Relaxed structures from a DFT study of the aqueous cleavage of the Si-O bond of Si(OSiH3)3-OH (a cluster model of SiO2) by OH⁻; 3 further explicit waters

They can include metastable forms and fragments. Learned potentials proposed many of the starting structures.

The reactants' complex (17 H, 8 O and 4 Si atoms, charge -1, singlet), relaxed in B3LYP-D4 in a continuum of water:
29
pbc="F F F"
Si 1.787 -1.717 -1.969
O 1.792 -1.24 -0.395
Si 0.88 -0.395 0.679
O 0.36 -1.482 1.8
Si -1.025 -2.22 2.292
O 1.931 0.595 1.462
Si 2 2.067 2.192
O -0.32 0.384 -0.007
O -2.131 -0.941 -1.423
O 0.243 2.157 -1.89
O -1.333 0.614 -3.64
O -1.913 1.788 1.617
H 2.972 -2.581 -2.182
H 0.555 -2.484 -2.275
H 1.865 -0.541 -2.87
H -2.065 -1.212 2.617
H -1.54 -3.12 1.231
H -0.712 -3.014 3.503
H 3.423 2.369 2.468
H 1.245 2.045 3.469
H 1.431 3.114 1.309
H -2.304 1.125 2.205
H -1.449 -0.471 -0.857
H 0.04 1.52 -1.141
H -0.165 2.994 -1.627
H -1.675 0.003 -2.95
H -0.767 1.23 -3.123
H -1.325 1.26 1.008
H -1.799 -1.847 -1.505

The products' complex (17 H, 8 O and 4 Si atoms, charge -1, singlet), relaxed in B3LYP-D4 in a continuum of water:
29
pbc="F F F"
Si 0.255 -2.109 -2.219
O 0.805 -1.838 -0.693
Si 0.658 -0.774 0.552
O -0.022 -1.613 1.793
Si -1.442 -1.764 2.607
O 2.193 -0.441 1.026
Si 3.18 0.783 1.502
O 0.571 1.937 -1.954
O -0.174 0.519 0.16
O -0.295 2.47 1.975
O -1.933 1.32 -3.089
O -2.709 0.273 -0.585
H 0.757 -1.066 -3.146
H -1.228 -2.112 -2.246
H 0.758 -3.434 -2.651
H -1.203 -2.638 3.779
H -2.475 -2.378 1.737
H -1.924 -0.438 3.067
H 4.582 0.334 1.327
H 2.945 1.109 2.93
H 2.942 1.995 0.68
H -2.883 -0.678 -0.648
H 0.336 1.396 -1.142
H 0.36 3.122 1.688
H -0.249 1.748 1.286
H 1.288 1.445 -2.38
H -1.026 1.574 -2.808
H -2.31 0.92 -2.274
H -1.758 0.339 -0.272

An intermediate (17 H, 8 O and 4 Si atoms, charge -1, singlet), relaxed in B3LYP-D4 in a continuum of water:
29
pbc="F F F"
Si 2.463 1.239 1.129
O 0.916 0.754 1.225
Si -0.134 -0.289 0.298
O -1.217 -1.312 -0.699
Si -1.969 -2.713 -0.328
O -0.268 -1.388 1.562
Si 0.317 -1.371 3.097
O 1.085 -0.475 -0.869
O -0.42 3.334 -0.863
O -1.259 0.977 0.208
O 0.777 1.646 -2.746
O -1.502 -0.078 -3.191
H 2.775 2.036 2.347
H 3.427 0.106 1.077
H 2.718 2.106 -0.054
H -1.024 -3.819 -0.021
H -2.758 -3.12 -1.523
H -2.919 -2.582 0.809
H -0.154 -2.623 3.741
H 1.8 -1.36 3.139
H -0.2 -0.222 3.881
H 0.848 -1.135 -1.538
H 0.228 3.748 -0.273
H -0.721 2.521 -0.385
H -2.054 0.719 -0.281
H 0.402 2.345 -2.162
H 1.057 0.954 -2.111
H -1.451 -0.563 -2.336
H -0.764 0.565 -3.136
